Relaxed surfaces of Pt2W4C3 (P63/mmc)

Miller indices refer to the conventional cell with roughly a = 2.9 Å, c = 30.5 Å. A slab's termination, or an adsorbate's site, needn't be the most stable one. Unless it was free, the lattice is the bulk crystal's, which may come from another functional.

A (0001) slab with F added as an adsorbate (C42FPt28W56), relaxed in r2SCAN with the first 63 atoms held:
127
Lattice="-1.4436 7.501 0 -7.2178 2.5003 0 0 0 42.6489" pbc="T T F"
Pt -1.444 0.833 6.155
Pt -5.774 3.334 6.155
Pt -2.887 3.334 6.155
Pt -7.218 5.834 6.155
Pt -4.331 5.834 6.155
Pt -1.444 5.834 6.155
Pt -5.774 8.334 6.155
W 0 0 8.255
W -4.331 2.5 8.255
W -1.444 2.5 8.255
W -5.774 5.001 8.255
W -2.887 5.001 8.255
W -7.218 7.501 8.255
W -4.331 7.501 8.255
C -1.444 0.833 9.646
C -5.774 3.334 9.646
C -2.887 3.334 9.646
C -7.218 5.834 9.646
C -4.331 5.834 9.646
C -1.444 5.834 9.646
C -5.774 8.334 9.646
W 0 0 11.078
W -4.331 2.5 11.078
W -1.444 2.5 11.078
W -5.774 5.001 11.078
W -2.887 5.001 11.078
W -7.218 7.501 11.078
W -4.331 7.501 11.078
C -1.444 0.833 12.499
C -5.774 3.334 12.499
C -2.887 3.334 12.499
C -7.218 5.834 12.499
C -4.331 5.834 12.499
C -1.444 5.834 12.499
C -5.774 8.334 12.499
W 0 0 13.921
W -4.331 2.5 13.921
W -1.444 2.5 13.921
W -5.774 5.001 13.921
W -2.887 5.001 13.921
W -7.218 7.501 13.921
W -4.331 7.501 13.921
C -1.444 0.833 15.352
C -5.774 3.334 15.352
C -2.887 3.334 15.352
C -7.218 5.834 15.352
C -4.331 5.834 15.352
C -1.444 5.834 15.352
C -5.774 8.334 15.352
W 0 0 16.742
W -4.331 2.5 16.742
W -1.444 2.5 16.742
W -5.774 5.001 16.742
W -2.887 5.001 16.742
W -7.218 7.501 16.742
W -4.331 7.501 16.742
Pt -1.444 0.833 18.878
Pt -5.774 3.334 18.878
Pt -2.887 3.334 18.878
Pt -7.218 5.834 18.878
Pt -4.331 5.834 18.878
Pt -1.444 5.834 18.878
Pt -5.774 8.334 18.878
Pt -2.888 1.669 21.274
Pt -7.219 4.17 21.274
Pt -4.332 4.17 21.274
Pt -1.444 4.17 21.274
Pt -5.775 6.67 21.274
Pt -2.888 6.67 21.274
Pt -7.219 9.17 21.274
W -0.001 0.003 23.404
W -4.332 2.503 23.404
W -1.445 2.503 23.404
W -5.775 5.004 23.404
W -2.888 5.004 23.404
W -7.219 7.504 23.404
W -4.332 7.504 23.404
C -2.888 1.67 24.796
C -7.219 4.17 24.796
C -4.332 4.17 24.796
C -1.445 4.17 24.796
C -5.775 6.671 24.796
C -2.888 6.67 24.796
C -7.219 9.171 24.796
W -0.001 0.003 26.227
W -4.332 2.503 26.227
W -1.445 2.504 26.227
W -5.776 5.004 26.227
W -2.888 5.004 26.227
W -7.219 7.504 26.227
W -4.332 7.504 26.227
C -5.775 6.671 27.65
C -2.888 6.67 27.65
C -7.219 9.171 27.648
C -2.887 1.67 27.65
C -7.219 4.172 27.65
C -4.333 4.171 27.65
C -1.446 4.17 27.65
W -0.002 0.004 29.068
W -4.331 2.504 29.068
W -1.445 2.504 29.072
W -5.776 5.005 29.071
W -2.889 5.004 29.071
W -7.219 7.504 29.068
W -4.331 7.504 29.071
C -2.889 1.668 30.503
C -7.218 4.171 30.502
C -4.335 4.169 30.502
C -1.446 4.172 30.503
C -5.775 6.674 30.503
C -2.886 6.669 30.502
C -7.219 9.171 30.494
W -7.208 2.499 31.884
W -4.341 2.497 31.884
W -1.444 2.504 31.903
W -5.778 5.004 31.896
W -2.889 5.002 31.896
W -7.221 7.516 31.884
W -4.33 7.505 31.897
Pt -2.868 1.667 33.979
Pt -7.225 4.187 33.982
Pt -4.325 4.182 33.983
Pt -1.46 4.158 33.981
Pt -5.774 6.658 33.981
Pt -2.898 6.673 33.982
Pt -7.215 9.17 33.976
F -7.204 9.164 35.966

A (0001) slab with F added as an adsorbate (C42FPt28W56), relaxed in r2SCAN with the first 63 atoms held:
127
Lattice="-1.4436 7.501 0 -7.2178 2.5003 0 0 0 42.6489" pbc="T T F"
Pt -1.444 0.833 6.155
Pt -5.774 3.334 6.155
Pt -2.887 3.334 6.155
Pt -7.218 5.834 6.155
Pt -4.331 5.834 6.155
Pt -1.444 5.834 6.155
Pt -5.774 8.334 6.155
W 0 0 8.255
W -4.331 2.5 8.255
W -1.444 2.5 8.255
W -5.774 5.001 8.255
W -2.887 5.001 8.255
W -7.218 7.501 8.255
W -4.331 7.501 8.255
C -1.444 0.833 9.646
C -5.774 3.334 9.646
C -2.887 3.334 9.646
C -7.218 5.834 9.646
C -4.331 5.834 9.646
C -1.444 5.834 9.646
C -5.774 8.334 9.646
W 0 0 11.078
W -4.331 2.5 11.078
W -1.444 2.5 11.078
W -5.774 5.001 11.078
W -2.887 5.001 11.078
W -7.218 7.501 11.078
W -4.331 7.501 11.078
C -1.444 0.833 12.499
C -5.774 3.334 12.499
C -2.887 3.334 12.499
C -7.218 5.834 12.499
C -4.331 5.834 12.499
C -1.444 5.834 12.499
C -5.774 8.334 12.499
W 0 0 13.921
W -4.331 2.5 13.921
W -1.444 2.5 13.921
W -5.774 5.001 13.921
W -2.887 5.001 13.921
W -7.218 7.501 13.921
W -4.331 7.501 13.921
C -1.444 0.833 15.352
C -5.774 3.334 15.352
C -2.887 3.334 15.352
C -7.218 5.834 15.352
C -4.331 5.834 15.352
C -1.444 5.834 15.352
C -5.774 8.334 15.352
W 0 0 16.742
W -4.331 2.5 16.742
W -1.444 2.5 16.742
W -5.774 5.001 16.742
W -2.887 5.001 16.742
W -7.218 7.501 16.742
W -4.331 7.501 16.742
Pt -1.444 0.833 18.878
Pt -5.774 3.334 18.878
Pt -2.887 3.334 18.878
Pt -7.218 5.834 18.878
Pt -4.331 5.834 18.878
Pt -1.444 5.834 18.878
Pt -5.774 8.334 18.878
Pt -2.886 1.668 21.274
Pt -7.217 4.169 21.274
Pt -4.33 4.169 21.274
Pt -1.443 4.169 21.274
Pt -5.773 6.669 21.274
Pt -2.886 6.669 21.274
Pt -7.217 9.169 21.274
W -7.217 2.501 23.405
W -4.33 2.502 23.405
W -1.443 2.502 23.405
W -5.774 5.002 23.405
W -2.887 5.002 23.405
W -7.217 7.502 23.405
W -4.33 7.502 23.405
C -2.886 1.668 24.797
C -7.217 4.169 24.797
C -4.33 4.168 24.798
C -1.443 4.168 24.797
C -5.774 6.669 24.798
C -2.887 6.669 24.797
C -7.217 9.169 24.797
W -7.217 2.502 26.227
W -4.33 2.502 26.228
W -1.443 2.502 26.228
W -5.773 5.002 26.228
W -2.887 5.002 26.228
W -7.217 7.502 26.228
W -4.33 7.502 26.227
C -2.886 1.668 27.652
C -7.217 4.17 27.652
C -4.329 4.169 27.652
C -1.443 4.169 27.652
C -5.774 6.669 27.651
C -2.887 6.668 27.651
C -7.217 9.169 27.651
W -0.001 0.001 29.068
W -4.329 2.501 29.071
W -1.442 2.502 29.073
W -5.772 5.003 29.072
W -2.887 5 29.071
W -7.218 7.503 29.071
W -4.331 7.502 29.07
C -2.885 1.668 30.505
C -7.216 4.172 30.505
C -4.33 4.167 30.506
C -1.441 4.169 30.505
C -5.775 6.671 30.502
C -2.891 6.667 30.497
C -7.217 9.169 30.503
W -4.329 2.496 31.889
W -1.432 2.503 31.904
W -5.774 5.01 31.893
W -2.88 4.999 31.901
W -7.217 7.508 31.899
W -4.334 7.503 31.896
W -1.457 7.497 31.872
Pt -2.879 1.662 33.98
Pt -7.179 4.116 33.965
Pt -4.285 4.177 33.963
Pt -1.428 4.164 33.996
Pt -5.784 6.692 33.991
Pt -2.938 6.652 33.974
Pt -7.265 9.211 33.968
F -6.347 3.048 35.753
